Relaxed structures: Im-3m Na(111) on P63mc AlN(0001)A

1 cell of Na(111) on 4 of AlN(0001)A, with [1-10] along [11-20]; the film is strained by +4.9% and +4.9% in the plane and −2.4% along its normal. The learned potential PET-MAD placed the film on the substrate, for up to three pairs of terminations. DFT then relaxed up to 6 Å on each side of the interface, with the rest of the substrate held and the rest of the film rigid, and the same atoms of each slab alone.

The interface (Al36N36Na10), relaxed in r2SCAN+rVV10:
82
Lattice="6.2031 0 0 -3.1016 5.3721 0 0 0 46.08" pbc="T T F"
Al -1.546 2.681 6.708
N 4.655 1.018 7.551
N -0.107 3.517 7.553
N 3.211 3.513 7.554
N 1.551 0.893 7.79
Al 1.553 4.474 7.954
Al 0.09 1.737 8.31
Al 3.015 1.736 8.31
Al -1.551 4.574 8.309
N 1.552 4.478 9.97
N -0.014 1.797 10.173
N 3.109 1.798 10.174
N -1.55 4.465 10.172
Al 1.548 0.896 10.726
Al 4.65 0.883 10.709
Al 0.013 3.588 10.708
Al 3.09 3.588 10.71
N 1.551 0.895 12.603
N 4.652 0.895 12.603
N 0 3.581 12.603
N 3.102 3.581 12.603
Al 0 1.791 13.192
Al 3.102 1.791 13.192
Al -1.551 4.477 13.192
Al 1.551 4.477 13.192
N 0 1.791 15.089
N 3.102 1.791 15.089
N -1.551 4.477 15.089
N 1.551 4.477 15.089
Al 1.551 0.895 15.678
Al 4.652 0.895 15.678
Al 0 3.581 15.678
Al 3.102 3.581 15.678
N 1.551 0.895 17.575
N 4.652 0.895 17.575
N 0 3.581 17.575
N 3.102 3.581 17.575
Al 0 1.791 18.163
Al 3.102 1.791 18.163
Al -1.551 4.477 18.163
Al 1.551 4.477 18.163
N 0 1.791 20.061
N 3.102 1.791 20.061
N -1.551 4.477 20.061
N 1.551 4.477 20.061
Al 1.551 0.895 20.649
Al 4.652 0.895 20.649
Al 0 3.581 20.649
Al 3.102 3.581 20.649
N 1.551 0.895 22.547
N 4.652 0.895 22.547
N 0 3.581 22.547
N 3.102 3.581 22.547
Al -0.005 1.794 23.133
Al 3.107 1.793 23.135
Al -1.551 4.471 23.133
Al 1.551 4.477 23.127
N -0.003 1.792 25.037
N 3.104 1.792 25.043
N -1.551 4.473 25.038
N 1.55 4.476 25.003
Al 1.548 0.894 25.537
Al 3.072 3.6 25.648
Al 4.655 0.861 25.65
Al 0.029 3.597 25.651
N 1.549 0.894 27.491
N 4.653 0.935 27.519
N -0.036 3.56 27.518
N 3.135 3.562 27.516
Al -0.027 1.806 27.84
Al 3.126 1.805 27.807
Al -1.551 4.446 27.825
Na 1.55 4.475 28.893
Na 4.618 2.65 30.879
Na 1.488 0.85 31.434
Na 1.487 4.395 32.647
Na 4.587 2.555 34.195
Na 1.484 0.759 35.121
Na 1.485 4.343 36.294
Na 4.592 2.556 37.66
Na 1.491 0.771 38.604
Na 1.5 4.351 39.618

The strained slab of Im-3m Na(111) alone (Na10), relaxed in r2SCAN+rVV10:
10
Lattice="6.2031 0 0 -3.1016 5.3721 0 0 0 24" pbc="T T F"
Na 1.432 4.345 6.932
Na 4.536 2.549 8.064
Na 1.437 0.752 8.924
Na 1.445 4.311 10.3
Na 4.568 2.537 11.547
Na 1.463 0.753 12.57
Na 1.463 4.337 13.743
Na 4.57 2.55 15.11
Na 1.47 0.765 16.054
Na 1.478 4.344 17.068

The interface (Al36N36Na10), relaxed in r2SCAN+rVV10:
82
Lattice="6.2031 0 0 -3.1016 5.3721 0 0 0 46.08" pbc="T T F"
N 1.55 0.866 7.006
N -0.026 3.592 7.005
N 3.122 3.594 7.002
Al 0.213 1.912 7.539
Al 2.885 1.915 7.538
Al 1.548 4.227 7.538
Al -1.552 4.475 7.452
N -0.023 1.776 9.393
N 3.123 1.777 9.392
N -1.551 4.476 9.421
N 1.55 4.501 9.392
Al 1.55 0.866 9.967
Al 4.651 0.894 9.993
Al -0.026 3.595 9.967
Al 3.126 3.595 9.967
N 1.551 0.895 11.864
N 4.652 0.895 11.864
N 0 3.581 11.864
N 3.102 3.581 11.864
Al 0 1.791 12.453
Al 3.102 1.791 12.453
Al -1.551 4.477 12.453
Al 1.551 4.477 12.453
N 0 1.791 14.35
N 3.102 1.791 14.35
N -1.551 4.477 14.35
N 1.551 4.477 14.35
Al 1.551 0.895 14.938
Al 4.652 0.895 14.938
Al 0 3.581 14.938
Al 3.102 3.581 14.938
N 1.551 0.895 16.836
N 4.652 0.895 16.836
N 0 3.581 16.836
N 3.102 3.581 16.836
Al 0 1.791 17.424
Al 3.102 1.791 17.424
Al -1.551 4.477 17.424
Al 1.551 4.477 17.424
N 0 1.791 19.322
N 3.102 1.791 19.322
N -1.551 4.477 19.322
N 1.551 4.477 19.322
Al 1.551 0.895 19.91
Al 4.652 0.895 19.91
Al 0 3.581 19.91
Al 3.102 3.581 19.91
N 1.551 0.895 21.808
N 4.652 0.895 21.808
N 0 3.581 21.808
N 3.102 3.581 21.808
Al 0 1.791 22.396
Al 3.102 1.791 22.396
Al -1.551 4.477 22.396
Al 1.551 4.477 22.396
N -0.018 1.778 24.313
N 3.121 1.781 24.313
N -1.551 4.477 24.262
N 1.549 4.499 24.313
Al 1.553 0.89 24.84
Al -0.006 3.582 24.839
Al 3.105 3.587 24.839
Al 4.652 0.896 25.003
N 1.559 0.86 26.708
N -0.034 3.591 26.707
N 3.128 3.608 26.707
N 4.652 0.896 27.141
Al -1.55 4.477 27.221
Al 0.173 1.878 27.465
Al 2.938 1.899 27.464
Al 1.54 4.283 27.465
N 1.551 2.687 28.717
Na 1.925 0.953 30.304
Na -0.14 3.227 30.3
Na 2.856 3.887 30.306
Na 4.676 0.907 32.589
Na -1.53 4.502 33.606
Na 1.575 2.715 34.733
Na 4.678 0.926 35.905
Na -1.521 4.512 37.272
Na 1.582 2.727 38.216
Na 4.692 0.934 39.23
